Relaxed structures: Pbca HfO2(010) on P63mc AlN(11-20)

1 cell of HfO2(010) on 1 of AlN(11-20), with [100] along [0001]; the film is strained by +3.0% and −1.3% in the plane and −0.9% along its normal. The learned potential PET-MAD placed the film on the substrate, for up to three pairs of terminations. DFT then relaxed up to 6 Å on each side of the interface, with the rest of the substrate held and the rest of the film rigid, and the same atoms of each slab alone.

The strained slab of Pbca HfO2(010) alone (16 Hf and 32 O atoms), relaxed in r2SCAN+rVV10:
48
Lattice="4.9718 0 0 0 5.3721 0 0 0 32" pbc="T T F"
O 3.366 0.548 6.532
O 0.88 4.826 6.532
Hf 0.072 0.983 7.491
Hf 2.558 4.391 7.491
O 1.351 2.555 8.291
O 3.835 2.818 8.291
O 1.426 0.014 8.914
O 3.912 5.36 8.914
Hf 2.64 1.587 9.717
Hf 0.154 3.787 9.717
O 4.533 2.017 10.646
O 2.047 3.356 10.646
O 2.064 0.691 11.479
O 4.55 4.682 11.479
Hf 0.163 1.141 12.398
Hf 2.649 4.233 12.398
O 3.852 2.617 13.289
O 1.367 2.755 13.29
O 3.874 0.066 13.772
O 1.389 5.308 13.772
Hf 2.592 1.544 14.664
Hf 0.106 3.829 14.664
O 0.697 2.008 15.586
O 3.181 3.367 15.584
O 3.183 0.68 16.415
O 0.697 4.694 16.414
Hf 0.106 1.142 17.337
Hf 2.593 4.232 17.335
O 1.391 2.62 18.228
O 3.875 2.754 18.228
O 1.367 0.069 18.71
O 3.852 5.304 18.711
Hf 2.65 1.544 19.602
Hf 0.165 3.829 19.603
O 4.543 2 20.527
O 2.057 3.375 20.528
O 2.042 0.668 21.359
O 4.528 4.706 21.36
Hf 0.152 1.097 22.285
Hf 2.639 4.276 22.287
O 1.425 2.696 23.095
O 3.91 2.677 23.094
O 3.833 0.129 23.723
O 1.347 5.244 23.725
Hf 2.549 1.702 24.509
Hf 0.063 3.67 24.51
O 0.898 2.168 25.5
O 3.383 3.207 25.497
